Relaxed structures from a DFT study of an O vacancy holding one H in amorphous InGaZnO4 (cooled at 3 K/ps)

They can include metastable forms and reference structures, such as a clean host or a free molecule. Learned potentials proposed many of the starting structures, and made any amorphous part.

A periodic cell (Ga24HIn24O95Zn24, charge +1), relaxed in r2SCAN:
168
Lattice="12.7998 0 0 0 12.7998 0 0 0 12.7998" pbc="T T T"
In 1.598 2.502 0.06
O 7.085 11.415 0.08
O 1.756 11.742 0.101
O 4.089 6.528 0.308
O 6.414 8.729 0.409
In 3.544 12.743 0.369
O 9.626 10.446 0.7
O 4.523 3.535 0.828
In 9.838 6.436 0.839
O 11.634 12.31 0.777
O 1.863 4.672 0.88
O 11.331 7.749 1.028
Ga 3.488 8.182 1.002
O 12.598 2.018 1.133
O 1.665 8.152 1.129
O 4.574 10.936 1.129
O 5.343 0.662 1.243
O 11.778 4.848 1.192
O 9.031 4.536 1.256
Ga 0.418 11.514 1.283
Ga 3.674 5.074 1.358
O 2.556 1.448 1.62
O 12.589 9.857 1.58
Ga 6.223 11.808 1.741
Zn 9.478 12.268 1.666
O 6.423 6.159 1.815
In 10.738 3.137 1.878
Ga 5.207 2.308 2.039
O 9.842 1.284 2.167
Ga 0.524 5.085 2.191
Ga 7.505 4.774 2.269
O 6.938 2.993 2.382
O 8.804 7.901 2.429
Zn 6.733 8.412 2.4
In 10.517 9.232 2.36
O 7.629 12.712 2.638
O 4.289 8.362 2.659
Ga 0.729 8.614 2.727
In 0.952 1.543 2.971
O 6.417 10.387 3.037
H 2.025 11.985 2.952
O 1.045 12.086 3.026
O 0.515 6.66 3.116
O 3.506 5.207 3.165
O 10.009 11.109 3.296
O 0.705 3.69 3.429
In 4.133 10.383 3.452
In 8.383 1.769 3.596
O 4.573 2.525 3.739
O 11.937 8.766 3.89
O 10.116 3.211 4.029
O 1.886 9.514 3.953
O 7.819 5.03 4.067
In 4.611 6.718 4.096
In 7.992 11.308 4.141
Zn 2.747 3.597 4.151
Zn 8.431 7.011 4.215
Zn 3.96 0.638 4.281
O 12.228 1.249 4.357
Zn 6.122 3.775 4.394
O 10.357 6.261 4.366
Ga 11.973 7.001 4.423
O 6.473 7.712 4.354
In 11.013 12.461 4.5
O 2.282 1.595 4.662
Zn 11.992 3.077 4.819
O 9.057 0.192 5.093
O 7.181 2.396 5.192
In 1.395 11.228 5.272
In 9.494 4.671 5.429
O 5.316 5.162 5.447
Zn 1.788 8.255 5.505
O 8.212 9.8 5.472
O 4.667 10.04 5.596
O 5.435 12.796 5.559
O 3.367 7.237 5.769
O 0.351 6.956 5.858
O 12.176 11.536 5.987
O 2.167 4.074 6.054
In 6.351 8.931 6.053
O 11.982 4.376 6.195
Ga 5.938 1.613 6.324
O 8.448 6.45 6.326
Ga 0.817 5.27 6.421
O 2.748 12.332 6.48
Zn 4.067 4.287 6.631
Ga 4.448 11.58 6.588
Zn 6.637 5.849 6.699
O 1.334 9.722 6.726
In 2.289 1.706 6.793
O 4.337 2.393 6.793
Zn 8.66 0.554 6.921
Zn 12.199 9.661 7.127
Ga 8.977 9.998 7.141
O 10.421 8.96 7.374
O 9.506 4.037 7.489
Ga 3.85 7.259 7.52
O 5.686 7.492 7.487
Zn 9.688 7.163 7.621
O 7.15 1.443 7.677
Zn 12.045 12.658 7.67
O 0.481 1.272 7.772
O 8.611 11.621 7.846
O 7.417 9.351 7.958
Zn 11.538 4.757 8.11
O 10.193 0.97 8.169
O 3.817 5.487 8.151
O 0.702 5.537 8.301
O 4.989 11.12 8.308
O 6.412 4.803 8.352
Zn 1.896 9.79 8.636
Ga 9.921 2.674 8.707
Zn 8.233 4.871 8.805
O 10.954 6.402 8.902
O 3.124 8.253 8.872
O 0.095 9.001 8.948
O 11.432 11.329 8.914
O 2.318 2.798 8.974
Zn 6.848 11.027 8.986
Zn 2.209 4.767 9.109
O 4.632 0.851 9.321
O 8.453 6.789 9.334
Zn 12.776 7.118 9.409
In 6.723 7.982 9.356
O 11.451 3.332 9.469
In 6.66 1.885 9.577
Ga 5.049 5.122 9.588
In 9.598 12.23 9.645
In 0.374 2.216 9.653
O 2.314 11.367 9.727
Ga 4.053 11.938 9.692
O 8.506 3.103 9.864
Ga 11.486 9.73 9.949
Ga 3.633 2.159 10.082
O 7.451 12.576 10.076
O 5.074 3.347 10.207
O 5.464 6.761 10.511
Ga 9.895 6.854 10.568
O 3.209 5.32 10.677
O 6.564 9.668 10.681
O 9.71 10.307 10.736
In 3.328 7.454 10.808
O 11.269 8.067 10.9
Zn 1.019 11.866 11.084
O 1.143 7.166 11.187
O 0.191 0.903 11.261
O 0.681 3.727 11.345
O 4.859 11.843 11.418
O 10.234 0.053 11.541
O 12.394 10.423 11.534
O 10.17 5.334 11.616
O 3.062 1.545 11.694
O 6.773 1.771 11.742
Ga 6.6 12.739 11.72
In 8.735 3.68 11.931
Zn 11.716 4.226 11.913
O 6.964 4.726 11.947
Zn 1.606 5.4 11.857
Zn 5.64 3.331 12.127
O 8.594 7.421 12.066
O 3.776 9.005 12.117
In 8.212 9.521 12.166
Ga 10.772 11.181 12.214
Ga 5.311 10.077 12.285
Ga 11.539 1.099 12.488
O 10.514 2.697 12.454
In 12.795 8.438 12.52
In 6.386 6.657 12.566

A periodic cell (Ga24HIn24O95Zn24, charge +1), relaxed in HSE06:
168
Lattice="12.7998 0 0 0 12.7998 0 0 0 12.7998" pbc="T T T"
In 1.584 2.488 0.061
O 7.087 11.419 0.071
O 1.755 11.759 0.116
O 4.099 6.521 0.334
O 6.421 8.729 0.395
In 3.543 12.75 0.391
O 9.625 10.449 0.69
O 4.556 3.544 0.84
In 9.789 6.485 0.838
O 11.626 12.317 0.77
O 1.878 4.662 0.89
O 11.319 7.748 1.01
Ga 3.484 8.171 1.012
O 12.59 2.015 1.128
O 1.662 8.164 1.129
O 4.583 10.943 1.108
O 11.795 4.819 1.216
O 5.324 0.659 1.287
O 9.05 4.568 1.256
Ga 0.406 11.516 1.279
Ga 3.682 5.064 1.37
O 2.533 1.448 1.621
O 12.585 9.856 1.569
Ga 6.226 11.808 1.73
Zn 9.487 12.282 1.666
O 6.482 6.182 1.794
In 10.722 3.138 1.879
O 9.802 1.315 2.148
Ga 5.215 2.315 2.052
Ga 0.539 5.067 2.198
Ga 7.522 4.776 2.265
In 10.525 9.24 2.341
O 6.939 3.006 2.4
O 8.821 7.91 2.431
Zn 6.732 8.402 2.395
O 7.635 12.705 2.637
O 4.276 8.371 2.671
Ga 0.721 8.612 2.722
H 2.009 11.971 2.945
In 0.945 1.536 2.971
O 6.425 10.388 3.021
O 1.037 12.081 3.017
O 0.504 6.652 3.097
O 3.526 5.217 3.171
O 10.021 11.113 3.291
O 0.719 3.678 3.433
In 4.146 10.396 3.456
In 8.375 1.761 3.601
O 4.559 2.521 3.741
O 11.922 8.747 3.861
O 10.103 3.217 4.03
O 1.854 9.503 3.964
O 7.821 5.028 4.065
In 4.593 6.731 4.119
In 8.005 11.296 4.115
Zn 2.747 3.588 4.156
Zn 8.432 7.003 4.216
Zn 3.942 0.623 4.265
O 12.192 1.248 4.308
Zn 6.125 3.776 4.395
O 10.356 6.26 4.4
Ga 11.972 6.992 4.407
O 6.462 7.704 4.364
In 11.009 12.455 4.51
O 2.263 1.579 4.666
Zn 11.983 3.075 4.805
O 9.057 0.179 5.089
O 7.164 2.375 5.184
In 1.397 11.204 5.27
In 9.487 4.669 5.429
O 5.307 5.16 5.447
Zn 1.769 8.249 5.519
O 8.182 9.821 5.47
O 5.411 0.003 5.563
O 4.684 10.041 5.596
O 0.355 6.927 5.829
O 3.372 7.262 5.784
O 12.191 11.564 5.976
O 2.171 4.073 6.055
In 6.347 8.929 6.051
O 11.992 4.353 6.202
Ga 5.921 1.609 6.325
O 8.446 6.427 6.337
Ga 0.813 5.254 6.42
O 2.739 12.311 6.463
Zn 4.064 4.282 6.639
Ga 4.443 11.576 6.579
Zn 6.623 5.856 6.698
O 1.313 9.723 6.733
In 2.292 1.683 6.782
O 4.319 2.383 6.799
Zn 8.641 0.544 6.923
Ga 8.962 9.995 7.13
Zn 12.179 9.703 7.161
O 10.407 8.96 7.326
O 9.507 4.023 7.48
Ga 3.859 7.262 7.53
O 5.688 7.504 7.493
Zn 9.693 7.168 7.616
O 7.133 1.452 7.679
Zn 12.047 12.677 7.671
O 0.517 1.263 7.798
O 8.613 11.611 7.845
O 7.414 9.34 7.95
Zn 11.546 4.753 8.113
O 10.181 0.963 8.167
O 3.826 5.493 8.154
O 0.709 5.542 8.295
O 4.984 11.141 8.3
O 6.414 4.822 8.36
Zn 1.893 9.788 8.638
Ga 9.921 2.667 8.704
Zn 8.238 4.869 8.783
O 10.955 6.399 8.901
O 3.128 8.253 8.878
O 11.428 11.308 8.887
O 2.32 2.807 9.016
O 0.092 9.003 8.959
Zn 6.843 11.015 8.977
Zn 2.218 4.771 9.103
O 4.629 0.858 9.346
O 8.462 6.791 9.338
O 11.463 3.309 9.436
Zn 12.776 7.119 9.412
In 6.738 7.974 9.355
In 6.659 1.878 9.581
Ga 5.053 5.131 9.592
In 9.604 12.217 9.633
In 0.385 2.228 9.663
O 2.317 11.369 9.728
Ga 4.051 11.942 9.689
O 8.511 3.103 9.866
Ga 11.497 9.737 9.967
Ga 3.64 2.167 10.109
O 7.463 12.563 10.061
O 5.076 3.359 10.212
O 5.475 6.766 10.513
Ga 9.908 6.859 10.562
O 3.215 5.351 10.671
O 6.578 9.655 10.674
O 9.719 10.312 10.738
In 3.326 7.465 10.803
O 11.273 8.073 10.897
Zn 1.033 11.873 11.097
O 1.147 7.168 11.203
O 0.196 0.916 11.259
O 0.681 3.734 11.366
O 4.86 11.819 11.404
O 10.257 0.053 11.513
O 12.395 10.426 11.545
O 10.191 5.357 11.625
O 3.066 1.547 11.717
O 6.725 1.731 11.716
Ga 6.588 12.708 11.686
In 8.776 3.733 11.907
Zn 1.635 5.397 11.866
Zn 11.736 4.245 12.002
O 6.989 4.726 11.967
Zn 5.668 3.327 12.129
O 8.594 7.437 12.057
O 3.786 8.982 12.125
In 8.209 9.53 12.158
Ga 10.771 11.188 12.209
Ga 5.307 10.07 12.289
Ga 11.538 1.107 12.478
O 10.508 2.705 12.453
In 12.792 8.431 12.522
In 6.382 6.66 12.56

A periodic cell (Ga24HIn24O95Zn24, charge +1), relaxed in r2SCAN:
168
Lattice="12.7998 0 0 0 12.7998 0 0 0 12.7998" pbc="T T T"
In 1.504 2.443 0.013
O 7.088 11.363 0.039
O 1.677 11.919 0.249
O 4.118 6.449 0.345
In 3.592 12.651 0.348
O 6.428 8.686 0.407
O 9.647 10.402 0.655
O 11.587 12.275 0.738
In 9.815 6.484 0.827
O 4.635 3.447 0.893
O 1.922 4.582 0.896
O 11.368 7.721 1.022
Ga 3.499 8.107 1.006
O 1.676 8.059 1.11
O 4.603 10.885 1.119
O 5.389 0.591 1.192
O 12.637 1.943 1.199
O 11.84 4.804 1.167
O 9.105 4.574 1.268
Ga 3.744 4.98 1.39
O 12.643 9.838 1.514
Ga 0.361 11.571 1.471
O 2.532 1.449 1.722
Ga 6.289 11.76 1.724
Zn 9.568 12.243 1.669
O 6.429 6.064 1.819
In 10.774 3.135 1.922
Ga 5.567 2.231 1.981
H 3.2 2.014 2.143
O 7.254 2.893 2.248
Ga 0.559 5.075 2.177
Ga 7.58 4.747 2.293
In 10.546 9.22 2.33
O 10.146 1.161 2.45
O 8.807 7.892 2.403
Zn 6.734 8.432 2.401
O 7.728 12.713 2.556
O 4.309 8.343 2.652
Ga 0.749 8.583 2.687
O 6.473 10.392 3.033
In 0.827 1.499 3.141
O 0.535 6.63 3.132
O 3.511 5.16 3.193
O 0.455 12.172 3.231
O 10.052 11.069 3.273
O 0.65 3.694 3.441
In 4.095 10.404 3.42
O 4.746 2.411 3.594
In 8.493 1.737 3.669
O 11.973 8.761 3.847
O 1.909 9.526 3.874
O 10.122 3.28 4.041
O 7.785 5.004 4.099
In 4.612 6.711 4.097
In 8.079 11.3 4.11
Zn 2.607 3.717 4.204
Zn 8.425 7.032 4.211
Zn 4.014 0.62 4.251
O 6.478 7.705 4.339
In 11.143 12.537 4.317
Zn 6.099 3.753 4.436
O 10.343 6.309 4.372
Ga 11.983 7.012 4.425
O 2.383 1.731 4.594
O 12.301 1.364 4.774
Zn 11.961 3.187 4.915
O 9.12 0.159 5.075
In 1.308 11.271 5.104
O 7.179 2.366 5.18
In 9.486 4.724 5.459
O 5.293 5.151 5.462
Zn 1.813 8.329 5.488
O 8.215 9.781 5.454
O 4.637 10.019 5.57
O 5.442 12.776 5.579
O 3.343 7.229 5.75
O 0.36 7.036 5.863
O 12.105 11.522 5.947
In 6.343 8.949 6.029
O 2.11 4.121 6.105
O 11.929 4.53 6.23
Ga 5.934 1.594 6.331
O 8.429 6.473 6.331
O 2.716 12.362 6.327
Ga 0.796 5.366 6.474
Ga 4.391 11.565 6.544
In 2.267 1.689 6.743
Zn 4.037 4.284 6.654
Zn 6.623 5.851 6.706
O 1.346 9.813 6.658
O 4.321 2.39 6.765
Zn 8.665 0.551 6.88
Zn 12.188 9.736 7.066
Ga 8.97 10.004 7.123
O 10.418 8.981 7.399
O 9.477 4.049 7.503
Ga 3.837 7.269 7.499
O 5.673 7.499 7.464
Zn 9.675 7.189 7.625
Zn 12.008 12.687 7.554
O 7.159 1.452 7.676
O 0.509 1.247 7.793
O 8.581 11.628 7.818
O 7.398 9.36 7.944
O 10.181 0.979 8.138
Zn 11.521 4.771 8.161
O 3.795 5.503 8.157
O 0.695 5.566 8.348
O 4.94 11.13 8.277
O 6.395 4.808 8.359
Zn 1.872 9.837 8.582
Ga 9.895 2.671 8.697
Zn 8.212 4.873 8.832
O 3.109 8.287 8.836
O 10.941 6.425 8.906
O 0.096 9.013 8.886
Zn 6.82 11.04 8.934
O 11.437 11.359 8.874
O 2.313 2.799 9.029
Zn 2.195 4.76 9.133
O 8.444 6.793 9.332
In 6.711 7.978 9.337
O 4.611 0.848 9.358
Zn 12.772 7.149 9.417
O 11.431 3.313 9.471
In 6.656 1.872 9.58
In 0.358 2.209 9.639
Ga 5.029 5.127 9.593
In 9.597 12.227 9.6
Ga 4.032 11.927 9.685
O 2.294 11.364 9.776
O 8.502 3.096 9.884
Ga 11.494 9.749 9.887
Ga 3.62 2.152 10.133
O 7.432 12.557 10.057
O 5.063 3.344 10.21
O 5.455 6.765 10.509
Ga 9.905 6.863 10.558
O 3.218 5.33 10.684
O 6.545 9.649 10.672
O 9.711 10.305 10.691
In 3.308 7.47 10.757
O 11.285 8.087 10.88
O 1.152 7.158 11.186
Zn 1.019 11.86 11.172
O 0.229 0.96 11.32
O 0.671 3.756 11.339
O 4.839 11.808 11.413
O 10.25 0.054 11.489
O 12.41 10.432 11.482
O 10.179 5.329 11.602
O 6.754 1.739 11.739
Ga 6.59 12.707 11.705
O 3.093 1.556 11.787
In 8.762 3.692 11.944
O 6.981 4.714 11.935
Zn 1.649 5.401 11.902
Zn 11.723 4.247 11.953
O 8.61 7.418 12.042
Zn 5.645 3.329 12.105
O 3.781 8.954 12.13
In 8.22 9.508 12.131
Ga 10.775 11.161 12.163
Ga 5.326 10.021 12.272
Ga 11.524 1.07 12.495
O 10.51 2.669 12.544
In 0.007 8.456 12.498
In 6.369 6.623 12.58

A periodic cell (Ga24HIn24O95Zn24, charge +1), relaxed in HSE06:
168
Lattice="12.7998 0 0 0 12.7998 0 0 0 12.7998" pbc="T T T"
In 1.499 2.438 0.021
O 7.092 11.371 0.031
O 1.683 11.922 0.261
O 4.133 6.447 0.373
O 6.438 8.686 0.39
In 3.595 12.647 0.358
O 9.646 10.408 0.649
O 11.587 12.283 0.736
In 9.771 6.525 0.83
O 4.661 3.467 0.894
O 1.931 4.579 0.905
O 11.352 7.722 1.001
Ga 3.499 8.103 1.014
O 1.677 8.077 1.108
O 4.613 10.885 1.095
O 5.371 0.588 1.222
O 12.637 1.939 1.194
O 11.851 4.774 1.197
O 9.117 4.596 1.263
Ga 3.744 4.975 1.399
O 12.639 9.837 1.507
Ga 0.357 11.57 1.47
O 2.52 1.451 1.73
Ga 6.287 11.756 1.713
Zn 9.563 12.259 1.666
O 6.502 6.111 1.797
In 10.749 3.138 1.916
Ga 5.546 2.236 1.99
H 3.189 1.996 2.17
Ga 0.569 5.054 2.187
O 7.221 2.915 2.288
Ga 7.594 4.755 2.288
In 10.553 9.23 2.312
O 10.095 1.199 2.411
O 8.828 7.903 2.41
Zn 6.733 8.415 2.394
O 7.719 12.708 2.562
O 4.298 8.351 2.664
Ga 0.743 8.581 2.681
O 6.486 10.386 3.014
In 0.816 1.485 3.137
O 0.522 6.623 3.111
O 3.533 5.164 3.198
O 0.455 12.161 3.231
O 10.058 11.077 3.266
O 0.672 3.679 3.445
In 4.104 10.416 3.427
O 4.702 2.405 3.589
In 8.483 1.733 3.671
O 11.958 8.745 3.822
O 1.885 9.514 3.881
O 10.105 3.287 4.04
O 7.787 5.005 4.094
In 4.596 6.722 4.119
In 8.082 11.293 4.087
Zn 3.998 0.582 4.226
Zn 2.622 3.69 4.205
Zn 8.424 7.021 4.211
In 11.137 12.515 4.337
Zn 6.099 3.748 4.424
O 10.344 6.305 4.405
Ga 11.982 7.003 4.408
O 6.466 7.695 4.353
O 2.359 1.694 4.599
O 12.257 1.364 4.724
Zn 11.952 3.193 4.89
O 9.116 0.152 5.068
In 1.308 11.25 5.098
O 7.155 2.345 5.17
In 9.478 4.721 5.458
O 5.286 5.142 5.457
Zn 1.8 8.321 5.494
O 8.185 9.809 5.455
O 4.654 10.016 5.577
O 5.417 12.78 5.587
O 0.367 7.007 5.833
O 3.353 7.248 5.765
O 12.12 11.54 5.949
In 6.341 8.944 6.029
O 2.121 4.122 6.098
O 11.945 4.507 6.235
Ga 5.915 1.588 6.333
O 8.428 6.449 6.343
O 2.704 12.332 6.326
Ga 0.799 5.35 6.468
Ga 4.387 11.557 6.54
In 2.276 1.651 6.727
Zn 4.035 4.278 6.661
Zn 6.609 5.855 6.7
O 1.329 9.81 6.658
O 4.301 2.377 6.773
Zn 8.652 0.542 6.884
Zn 12.173 9.758 7.085
Ga 8.955 10.005 7.115
O 10.402 8.982 7.353
O 9.482 4.036 7.493
Ga 3.848 7.27 7.51
O 5.677 7.508 7.472
Zn 9.681 7.194 7.62
Zn 12.016 12.702 7.566
O 7.141 1.458 7.678
O 0.546 1.242 7.809
O 8.586 11.621 7.824
O 7.394 9.353 7.937
O 10.17 0.975 8.143
Zn 11.534 4.771 8.159
O 3.806 5.506 8.161
O 0.706 5.576 8.338
O 4.935 11.152 8.276
O 6.398 4.822 8.364
Zn 1.87 9.836 8.579
Ga 9.9 2.669 8.695
Zn 8.22 4.875 8.807
O 3.113 8.285 8.84
O 10.943 6.422 8.904
O 0.09 9.022 8.891
Zn 6.817 11.033 8.928
O 11.432 11.35 8.865
O 2.313 2.812 9.082
Zn 2.204 4.767 9.13
O 8.453 6.798 9.335
In 6.726 7.974 9.338
O 4.607 0.858 9.385
O 11.449 3.294 9.438
Zn 12.771 7.155 9.416
In 6.657 1.868 9.582
In 0.372 2.215 9.648
Ga 5.037 5.135 9.595
In 9.601 12.219 9.599
Ga 4.028 11.936 9.685
O 2.296 11.367 9.778
O 8.509 3.098 9.884
Ga 11.506 9.759 9.905
O 7.442 12.55 10.046
Ga 3.628 2.163 10.166
O 5.066 3.358 10.219
O 5.467 6.77 10.509
Ga 9.916 6.872 10.554
O 3.222 5.363 10.681
O 6.558 9.642 10.667
O 9.72 10.311 10.697
In 3.304 7.481 10.752
O 11.293 8.093 10.873
O 1.155 7.165 11.2
Zn 1.028 11.863 11.185
O 0.229 0.967 11.315
O 0.671 3.76 11.365
O 4.839 11.794 11.405
O 10.268 0.053 11.476
O 12.411 10.433 11.496
O 10.2 5.351 11.606
O 6.718 1.71 11.716
Ga 6.581 12.685 11.677
O 3.088 1.554 11.811
In 8.799 3.74 11.918
Zn 1.667 5.398 11.905
Zn 11.736 4.259 12.013
O 7.008 4.721 11.953
O 8.618 7.438 12.032
Zn 5.681 3.331 12.108
O 3.796 8.933 12.133
In 8.221 9.519 12.125
Ga 10.777 11.168 12.166
Ga 5.329 10.015 12.27
Ga 11.525 1.077 12.49
O 10.506 2.676 12.535
In 0.003 8.448 12.501
In 6.364 6.629 12.571
